Relaxed structures: R-3c PrAlO3(11-20) on F-43m InAs(110)

2 cells of PrAlO3(11-20) on 3 of InAs(110), with [2-201] along [1-1-2]; the film is strained by −0.3% and −1.2% in the plane and +0.4% along its normal. The learned potential PET-MAD placed the film on the substrate, for up to three pairs of terminations. DFT then relaxed up to 6 Å on each side of the interface, with the rest of the substrate held and the rest of the film rigid, and the same atoms of each slab alone.

The interface (28 Al, 33 As, 33 In, 84 O and 28 Pr atoms), relaxed in r2SCAN+rVV10:
206
Lattice="4.3047 6.0877 0 -8.6093 6.0877 0 0 0 56" pbc="T T F"
As -2.147 1.722 7.1
As -6.452 7.81 7.1
As -2.147 7.81 7.1
In 0.003 0.433 7.832
In -4.302 6.521 7.832
In 0.003 6.521 7.832
In -2.143 3.034 9.411
In -6.447 9.122 9.411
In -2.143 9.122 9.411
As -4.296 4.554 9.534
As 0.009 4.554 9.534
As -4.296 10.642 9.534
As -2.148 1.553 11.627
As -6.453 7.641 11.627
As -2.148 7.641 11.627
In 0.003 0.021 11.686
In -4.301 6.109 11.686
In 0.003 6.109 11.686
In -2.152 3.044 13.803
In 2.152 3.044 13.803
As -4.305 4.566 13.803
As 0 4.566 13.803
In -2.152 9.132 13.803
As -4.305 10.653 13.803
In 0 0 15.955
As -2.152 1.522 15.955
In -4.305 6.088 15.955
In 0 6.088 15.955
As -6.457 7.61 15.955
As -2.152 7.61 15.955
In -2.152 3.044 18.107
In 2.152 3.044 18.107
As -4.305 4.566 18.107
As 0 4.566 18.107
In -2.152 9.132 18.107
As -4.305 10.653 18.107
In 0 0 20.26
As -2.152 1.522 20.26
In -4.305 6.088 20.26
In 0 6.088 20.26
As -6.457 7.61 20.26
As -2.152 7.61 20.26
In -2.152 3.044 22.412
In 2.152 3.044 22.412
As -4.305 4.566 22.412
As 0 4.566 22.412
In -2.152 9.132 22.412
As -4.305 10.653 22.412
In 0.002 0.029 24.549
As -2.153 7.598 24.498
In -4.281 6.05 24.584
In -0.02 6.083 24.551
As -6.42 7.603 24.564
As 2.12 7.618 24.626
As -0.097 4.417 26.59
In -2.01 9.14 26.591
In 2.15 3.122 26.653
As -4.218 10.616 26.658
As -4.294 4.664 26.826
In -2.288 2.944 26.892
In 0.076 0.245 28.529
In -4.317 6.725 28.544
As -1.922 7.62 28.662
In 0.025 5.825 28.758
As -6.533 8.025 28.975
As 2.086 7.499 29.077
O 0.109 4.275 30.46
O -4.362 11.908 30.63
O -4.076 6.887 30.716
O -0.184 9.085 30.748
Pr 2.202 4.971 31.546
Pr 0.019 1.985 31.58
O -0.008 6.546 31.617
Pr -2.092 8.024 31.614
O -4.205 9.475 31.559
Al -5.213 7.901 31.75
Al 1.002 8.114 31.706
Al -0.906 4.952 31.823
Al -3.312 11.08 31.843
O -2.061 3.483 31.87
Pr -4.262 4.915 31.859
O -6.42 6.427 31.892
O -6.476 8.939 32.733
O 2.275 7.073 32.756
O -2.15 5.873 32.888
O -2.065 10.124 32.901
O 0.049 4.378 33.212
O -4.347 7.405 33.289
O 0.172 8.619 33.306
O -4.235 11.603 33.266
O 0.053 1.919 34.12
O -4.26 4.964 34.286
Pr -2.084 3.447 34.398
Al 1.118 3.436 34.366
Pr -6.423 6.467 34.397
Al -3.192 6.494 34.423
Pr 0.064 6.499 34.406
Al 3.29 6.486 34.365
Pr -4.255 9.507 34.425
Al -1.005 9.509 34.435
O 2.199 4.96 34.579
O -2.092 7.998 34.596
O -2.095 5.564 35.648
O 2.208 7.413 35.611
O -6.409 8.595 35.608
O -2.111 10.438 35.653
O 0.041 4.006 35.831
O -4.247 12.007 35.843
O -4.25 7.077 35.866
O 0.051 8.937 35.874
O 0.051 6.483 36.858
O -4.253 9.527 36.858
Pr 0.054 1.917 37.089
Pr -4.251 4.961 37.089
Al -1.024 4.961 37.087
Pr 2.207 4.961 37.086
Al -5.329 8.005 37.087
Pr -2.098 8.005 37.086
Al 1.128 8.005 37.087
Al -3.177 11.049 37.087
O -2.1 3.438 37.313
O -6.405 6.482 37.313
O -2.024 5.856 38.392
O 2.127 7.112 38.394
O -6.328 8.9 38.392
O -2.178 10.156 38.394
O 0.129 4.335 38.46
O -4.175 7.379 38.46
O -0.026 8.633 38.458
O -4.331 11.677 38.458
O 0.051 1.917 39.537
O -4.253 4.961 39.537
Pr -2.098 3.439 39.765
Al 1.128 3.439 39.766
Pr -6.403 6.483 39.765
Al -3.177 6.483 39.766
Pr 0.054 6.483 39.768
Al 3.28 6.483 39.766
Pr -4.251 9.526 39.768
Al -1.024 9.527 39.766
O 2.205 4.96 39.992
O -2.1 8.004 39.992
O -0.026 4.067 41.137
O -2.178 5.59 41.073
O -4.331 7.111 41.137
O 2.281 7.378 41.071
O -6.482 8.634 41.073
O 0.129 8.901 41.139
O -2.024 10.422 41.071
O -4.175 11.945 41.139
O 0.051 6.483 42.216
O -4.253 9.527 42.216
Pr 0.054 1.917 42.447
Pr -4.251 4.961 42.447
Al -1.024 4.961 42.445
Pr 2.207 4.961 42.444
Al -5.329 8.005 42.445
Pr -2.098 8.005 42.444
Al 1.128 8.005 42.445
Al -3.177 11.049 42.445
O -2.1 3.438 42.672
O -6.405 6.482 42.672
O -2.102 5.877 43.687
O 2.203 7.088 43.688
O -6.407 8.92 43.687
O -2.102 10.132 43.688
O 0.052 4.343 43.882
O -4.253 7.387 43.882
O 0.051 8.626 43.88
O -4.254 11.67 43.88
O 0.049 1.919 45.001
O -4.256 4.963 45.001
Pr -2.098 3.441 45.121
Al 1.133 3.447 45.143
Pr -6.403 6.485 45.121
Al -3.172 6.491 45.143
Al 3.274 6.477 45.142
Al -1.031 9.521 45.142
Pr 0.053 6.484 45.158
Pr -4.252 9.528 45.158
O 2.204 4.961 45.291
O -2.1 8.005 45.291
O -2.047 5.588 46.274
O 2.145 7.378 46.273
O -6.351 8.632 46.274
O -2.16 10.421 46.273
O 0.076 4.101 46.708
O -4.228 7.145 46.708
O 0.025 8.871 46.712
O -4.28 11.915 46.712
Al -1.211 5.066 47.775
O 0.048 6.485 47.833
Al 1.311 7.906 47.774
Al -5.515 8.109 47.775
O -4.256 9.529 47.833
Al -2.994 10.95 47.774
Pr 2.204 4.966 47.879
Pr -2.101 8.009 47.879
Pr 0.053 1.92 47.954
O -2.099 3.44 48.016
Pr -4.252 4.964 47.954
O -6.404 6.484 48.016
O 1.937 2.904 48.884
O -2.368 5.948 48.884
O 2.469 7.022 48.883
O -1.836 10.066 48.883

The strained slab of R-3c PrAlO3(11-20) alone (28 Al, 84 O and 28 Pr atoms), relaxed in r2SCAN+rVV10:
140
Lattice="4.3047 6.0877 0 -8.6093 6.0877 0 0 0 32" pbc="T T F"
O 0.313 3.965 6.915
O 4.094 5.941 6.915
O -3.991 7.009 6.915
O -0.211 8.985 6.915
O 0.052 6.475 7.785
O -4.253 9.519 7.785
Pr 0.051 1.91 7.931
Pr -4.253 4.953 7.931
Pr 2.204 4.954 7.86
Pr -2.101 7.997 7.86
O -2.101 3.432 8.002
Al -0.832 4.853 8.006
O -6.406 6.475 8.002
Al -5.136 7.897 8.006
Al 0.935 8.097 8.006
Al -3.37 11.141 8.006
O -2.138 5.841 9.052
O 2.24 7.11 9.052
O -6.442 8.885 9.052
O -2.064 10.154 9.052
O -0.019 4.354 9.53
O -4.324 7.398 9.53
O 0.122 8.597 9.53
O -4.183 11.64 9.53
O 0.051 1.909 10.441
O -4.253 4.953 10.441
Pr -2.101 3.431 10.61
Al 1.116 3.425 10.634
Pr -6.406 6.475 10.61
Al -3.188 6.469 10.634
Al 3.291 6.481 10.634
Al -1.014 9.525 10.634
Pr 0.051 6.475 10.655
Pr -4.254 9.519 10.655
O 2.204 4.953 10.792
O -2.101 7.997 10.792
O -2.093 5.551 11.863
O 2.195 7.4 11.863
O -6.397 8.594 11.863
O -2.11 10.443 11.863
O 0.06 4.009 12.098
O -4.244 7.053 12.098
O 0.042 8.941 12.098
O -4.263 11.985 12.098
O 0.05 6.476 13.093
O -4.255 9.52 13.093
Pr 0.052 1.91 13.324
Pr -4.253 4.954 13.324
Al -1.026 4.954 13.321
Pr 2.205 4.954 13.32
Al -5.33 7.997 13.321
Pr -2.1 7.998 13.32
Al 1.127 7.998 13.322
Al -3.178 11.041 13.322
O -2.102 3.431 13.548
O -6.406 6.475 13.548
O -2.025 5.849 14.627
O 2.125 7.105 14.629
O -6.33 8.892 14.627
O -2.179 10.149 14.629
O 0.128 4.328 14.695
O -4.177 7.372 14.695
O -0.028 8.625 14.692
O -4.332 11.669 14.692
O 0.05 1.91 15.772
O -4.255 4.954 15.772
Pr -2.099 3.432 15.999
Al 1.127 3.432 16.001
Pr -6.404 6.476 15.999
Al -3.178 6.476 16.001
Pr 0.052 6.475 16.003
Al 3.279 6.475 16
Pr -4.253 9.519 16.003
Al -1.026 9.519 16
O 2.203 4.953 16.227
O -2.102 7.997 16.227
O -2.179 5.583 17.308
O 2.28 7.371 17.306
O -6.484 8.627 17.308
O -2.025 10.414 17.306
O -0.028 4.06 17.372
O -4.332 7.104 17.372
O 0.128 8.894 17.374
O -4.177 11.938 17.374
O 0.05 6.476 18.451
O -4.255 9.52 18.451
Pr 0.052 1.91 18.682
Pr -4.253 4.954 18.682
Al -1.026 4.954 18.68
Pr 2.205 4.954 18.679
Al -5.33 7.997 18.68
Pr -2.1 7.998 18.679
Al 1.127 7.998 18.68
Al -3.178 11.041 18.68
O -2.102 3.431 18.906
O -6.406 6.475 18.906
O -2.103 5.869 19.922
O 2.201 7.081 19.923
O -6.408 8.913 19.922
O -2.103 10.125 19.923
O 0.051 4.336 20.117
O -4.254 7.38 20.117
O 0.05 8.619 20.115
O -4.255 11.662 20.115
O 0.047 1.912 21.236
O -4.258 4.956 21.236
Pr -2.1 3.434 21.355
Al 1.131 3.44 21.378
Pr -6.404 6.478 21.355
Al -3.174 6.484 21.378
Pr 0.052 6.477 21.393
Al 3.272 6.469 21.377
Pr -4.253 9.521 21.393
Al -1.033 9.513 21.377
O 2.203 4.954 21.526
O -2.102 7.998 21.526
O -2.048 5.581 22.509
O 2.144 7.37 22.507
O -6.353 8.625 22.509
O -2.161 10.414 22.507
O 0.075 4.094 22.943
O -4.23 7.138 22.943
O 0.024 8.864 22.946
O -4.281 11.908 22.946
Al -1.212 5.058 24.009
Al 1.31 7.899 24.008
Al -5.517 8.102 24.009
Al -2.995 10.942 24.008
Pr 2.202 4.958 24.114
O 0.047 6.478 24.068
Pr -2.103 8.002 24.114
O -4.258 9.522 24.068
Pr 0.051 1.913 24.189
Pr -4.253 4.957 24.189
O -2.101 3.433 24.251
O -6.405 6.476 24.251
O 1.935 2.897 25.119
O -2.369 5.941 25.119
O 2.467 7.015 25.117
O -1.837 10.059 25.117

The interface (28 Al, 33 As, 33 In, 84 O and 28 Pr atoms), relaxed in r2SCAN+rVV10:
206
Lattice="4.3047 6.0877 0 -8.6093 6.0877 0 0 0 56" pbc="T T F"
As -2.147 1.722 7.014
As -6.452 7.81 7.014
As -2.147 7.81 7.014
In 0.003 0.433 7.746
In -4.302 6.521 7.746
In 0.003 6.521 7.746
In -2.143 3.034 9.325
In -6.447 9.122 9.325
In -2.143 9.122 9.325
As -4.296 4.554 9.448
As 0.009 4.554 9.448
As -4.296 10.642 9.448
As -2.148 1.553 11.541
As -6.453 7.641 11.541
As -2.148 7.641 11.541
In 0.003 0.021 11.6
In -4.301 6.109 11.6
In 0.003 6.109 11.6
In -2.152 3.044 13.717
In 2.152 3.044 13.717
As -4.305 4.566 13.717
As 0 4.566 13.717
In -2.152 9.132 13.717
As -4.305 10.653 13.717
In 0 0 15.869
As -2.152 1.522 15.869
In -4.305 6.088 15.869
In 0 6.088 15.869
As -6.457 7.61 15.869
As -2.152 7.61 15.869
In -2.152 3.044 18.021
In 2.152 3.044 18.021
As -4.305 4.566 18.021
As 0 4.566 18.021
In -2.152 9.132 18.021
As -4.305 10.653 18.021
In 0 0 20.174
As -2.152 1.522 20.174
In -4.305 6.088 20.174
In 0 6.088 20.174
As -6.457 7.61 20.174
As -2.152 7.61 20.174
In -2.152 3.044 22.326
In 2.152 3.044 22.326
As -4.305 4.566 22.326
As 0 4.566 22.326
In -2.152 9.132 22.326
As -4.305 10.653 22.326
In -4.359 6.168 24.411
As -2.147 7.577 24.411
In 0.02 6.024 24.53
In 4.276 6.096 24.478
As 2.138 7.605 24.462
As -6.509 7.683 24.587
As -4.343 4.493 26.411
In -2.291 9.261 26.404
In -2.165 3.095 26.557
As -4.443 10.741 26.69
As 0.035 4.541 26.779
In -6.411 8.986 26.959
In -0.226 6.645 28.389
In -4.121 6.042 28.451
As -2.42 7.936 28.563
In -0.211 0.318 28.692
As -2.341 1.902 28.879
As -6.32 7.328 29.115
O -3.396 5.833 30.587
O 3.316 5.952 30.652
O 0.748 3.092 30.772
O -1.162 9.229 30.86
O -0.824 6.513 31.365
Pr -3.122 8.152 31.559
O -5.166 9.601 31.566
Pr 1.223 5.1 31.725
Al -6.496 8.293 31.734
Pr -0.993 2.07 31.782
Pr -5.302 5.181 31.793
Al -2.153 5.223 31.815
Al -0.043 8.243 31.86
Al -4.324 11.221 31.922
O -3.042 3.558 31.979
O -7.429 6.611 31.988
O -0.887 4.479 33.035
O 1.125 7.26 32.985
O -5.211 7.492 33.04
O -3.135 10.292 32.985
O 1.329 2.966 33.244
O -2.988 6.085 33.151
O 3.252 5.689 33.27
O -1.012 8.666 33.333
O -0.978 2.071 34.236
O -5.242 5.093 34.221
Al -4.21 6.659 34.443
Pr -3.149 3.599 34.476
Al 0.092 3.603 34.467
Pr -0.968 6.602 34.504
Al 2.231 6.649 34.48
Pr -7.438 6.677 34.475
Pr -5.261 9.623 34.467
Al -2.063 9.677 34.471
O 1.11 5.163 34.711
O -3.2 8.21 34.738
O 1.208 7.587 35.745
O -3.079 10.643 35.739
O 1.064 2.718 35.832
O -1.091 4.219 35.807
O -3.221 5.76 35.798
O -5.401 7.262 35.797
O 3.35 6.057 35.886
O -0.957 9.102 35.904
O -0.985 6.646 36.929
O -5.29 9.69 36.929
Pr -0.987 2.08 37.16
Pr -5.292 5.124 37.16
Al -2.062 5.124 37.157
Pr 1.165 5.124 37.156
Al -6.366 8.168 37.157
Pr -3.14 8.168 37.156
Al 0.091 8.168 37.157
Al -4.214 11.212 37.157
O -3.138 3.603 37.384
O -7.443 6.647 37.384
O 1.244 2.973 38.465
O -0.907 4.496 38.528
O 3.242 5.75 38.531
O -3.06 6.017 38.465
O 1.09 7.273 38.463
O -5.212 7.54 38.528
O -1.063 8.794 38.531
O -3.214 10.317 38.463
O -0.985 2.08 39.608
O -5.29 5.124 39.608
Pr -3.14 3.602 39.835
Al 0.091 3.602 39.836
Pr -7.445 6.646 39.835
Al -4.214 6.646 39.836
Pr -0.987 6.646 39.839
Al 2.243 6.646 39.837
Pr -5.292 9.69 39.839
Al -2.061 9.69 39.837
O 1.167 5.125 40.063
O -3.138 8.169 40.063
O 1.09 2.707 41.142
O -3.214 5.751 41.142
O 1.244 7.539 41.144
O -3.06 10.583 41.144
O -1.063 4.228 41.21
O 3.398 6.018 41.207
O -5.367 7.272 41.21
O -0.907 9.062 41.207
O -0.985 6.646 42.287
O -5.29 9.69 42.287
Pr -0.987 2.08 42.518
Pr -5.292 5.124 42.518
Al -2.062 5.124 42.516
Pr 1.165 5.124 42.514
Al -6.366 8.168 42.516
Pr -3.14 8.168 42.514
Al 0.091 8.168 42.515
Al -4.214 11.212 42.515
O -3.138 3.603 42.742
O -7.443 6.647 42.742
O 1.191 2.978 43.792
O 3.23 5.788 43.834
O -3.114 6.022 43.792
O -1.075 8.832 43.834
O -0.945 4.511 43.915
O 1.076 7.301 43.874
O -5.25 7.555 43.915
O -3.229 10.345 43.874
O -1.026 2.11 45.045
O -5.33 5.154 45.045
Pr -3.116 3.575 45.184
Al 0.089 3.612 45.216
Pr -7.42 6.619 45.184
Pr -0.978 6.643 45.229
Al 2.237 6.642 45.215
Al -4.215 6.656 45.216
Pr -5.282 9.687 45.229
Al -2.068 9.686 45.215
O 1.183 5.112 45.389
O -3.122 8.156 45.389
O 1.175 2.687 46.398
O -3.13 5.731 46.398
O 3.451 5.952 46.425
O -0.854 8.995 46.425
O -0.992 4.28 46.694
O -5.296 7.323 46.694
O 1.22 7.452 46.662
O -3.084 10.496 46.662
Al -2.209 5.181 47.851
O -0.885 6.577 47.944
Al -6.513 8.225 47.851
Al -0.022 8.287 47.858
O -5.189 9.62 47.944
Al -4.327 11.331 47.858
Pr -0.956 2.051 48.007
Pr -5.26 5.095 48.007
Pr 1.203 5.094 47.958
Pr -3.101 8.138 47.958
O -2.994 3.493 48.179
O -7.299 6.537 48.179
O 0.92 3.04 48.939
O -3.385 6.084 48.939
O 3.042 6.05 48.956
O -1.263 9.093 48.956

The strained slab of R-3c PrAlO3(11-20) alone (28 Al, 84 O and 28 Pr atoms), relaxed in r2SCAN+rVV10:
140
Lattice="4.3047 6.0877 0 -8.6093 6.0877 0 0 0 32" pbc="T T F"
O 0.84 3.025 6.908
O -3.465 6.069 6.908
O 3.036 6.119 6.927
O -1.269 9.163 6.927
O -0.856 6.545 7.644
O -5.16 9.589 7.643
Pr -1.002 2.088 7.909
Pr -5.307 5.132 7.909
Pr 1.154 5.126 7.862
Pr -3.151 8.169 7.862
O -3.076 3.559 7.967
Al -2.214 5.289 7.986
O -7.381 6.603 7.967
Al -0.113 8.244 7.996
Al -6.519 8.333 7.986
Al -4.417 11.288 7.996
O -0.962 4.457 9.199
O 1.101 7.333 9.167
O -5.267 7.501 9.199
O -3.204 10.377 9.167
O 1.296 2.983 9.424
O -3.008 6.027 9.424
O 3.254 5.705 9.454
O -1.051 8.748 9.454
O -0.983 2.074 10.385
O -5.287 5.118 10.385
Pr -3.164 3.623 10.607
Al 0.052 3.619 10.631
Pr -7.469 6.667 10.607
Al -4.252 6.663 10.631
Al 2.206 6.676 10.63
Al -2.099 9.719 10.63
Pr -0.982 6.633 10.657
Pr -5.287 9.677 10.657
O 1.071 5.189 10.852
O -3.233 8.233 10.852
O 1.191 7.611 11.911
O -3.113 10.655 11.911
O 1.027 2.748 12.002
O -1.135 4.245 11.956
O -3.278 5.792 12.002
O 3.315 6.065 12.05
O -5.439 7.289 11.956
O -0.99 9.109 12.05
O -1.016 6.665 13.092
O -5.321 9.709 13.092
Pr -1.018 2.099 13.322
Pr -5.323 5.143 13.322
Al -2.093 5.143 13.32
Pr 1.133 5.143 13.319
Al -6.398 8.187 13.32
Pr -3.171 8.187 13.319
Al 0.059 8.187 13.32
Al -4.245 11.231 13.32
O -3.17 3.622 13.547
O -7.474 6.665 13.547
O 1.213 2.992 14.627
O -3.092 6.036 14.627
O 1.059 7.292 14.626
O -3.246 10.336 14.626
O -0.939 4.515 14.691
O 3.21 5.769 14.693
O -5.243 7.559 14.691
O -1.094 8.812 14.693
O -1.016 2.099 15.771
O -5.321 5.143 15.771
Pr -3.171 3.621 15.998
Al 0.059 3.621 15.999
Pr -7.476 6.665 15.998
Al -4.245 6.665 15.999
Pr -1.019 6.665 16.002
Al 2.212 6.665 15.999
Pr -5.323 9.709 16.002
Al -2.093 9.709 15.999
O 1.135 5.143 16.226
O -3.17 8.187 16.226
O 1.059 2.726 17.305
O -3.246 5.77 17.305
O 1.213 7.558 17.307
O -3.092 10.602 17.307
O -1.094 4.247 17.372
O 3.366 6.037 17.37
O -5.399 7.29 17.372
O -0.939 9.081 17.37
O -1.016 6.665 18.45
O -5.321 9.709 18.45
Pr -1.018 2.099 18.681
Pr -5.323 5.143 18.681
Al -2.093 5.143 18.678
Pr 1.133 5.143 18.677
Al -6.398 8.187 18.678
Pr -3.171 8.187 18.677
Al 0.059 8.187 18.678
Al -4.245 11.231 18.678
O -3.17 3.622 18.905
O -7.474 6.665 18.905
O 1.159 2.997 19.954
O 3.198 5.807 19.997
O -3.145 6.04 19.954
O 1.044 7.32 20.037
O -1.107 8.85 19.997
O -3.26 10.364 20.037
O -0.977 4.529 20.078
O -5.282 7.573 20.078
O -1.057 2.129 21.208
O -5.362 5.173 21.208
Pr -3.147 3.594 21.347
Pr -7.452 6.638 21.347
Al 0.058 3.631 21.379
Al -4.247 6.675 21.379
Pr -1.009 6.662 21.392
Al 2.205 6.661 21.377
Pr -5.314 9.706 21.392
Al -2.099 9.704 21.377
O 1.151 5.131 21.552
O -3.153 8.175 21.552
O 1.143 2.706 22.561
O -3.161 5.75 22.561
O 3.419 5.97 22.588
O -0.886 9.014 22.588
O 1.189 7.471 22.825
O -3.116 10.515 22.825
O -1.023 4.298 22.857
O -5.328 7.342 22.857
Al -2.24 5.199 24.014
Al -6.545 8.243 24.014
Al -0.054 8.306 24.021
Al -4.358 11.35 24.021
Pr 1.172 5.113 24.121
O -0.916 6.595 24.107
Pr -3.133 8.157 24.121
O -5.221 9.639 24.107
Pr -0.987 2.07 24.17
Pr -5.292 5.114 24.17
O -3.025 3.511 24.342
O -7.33 6.555 24.342
O 0.889 3.059 25.102
O -3.416 6.103 25.102
O 3.01 6.068 25.119
O -1.294 9.112 25.119
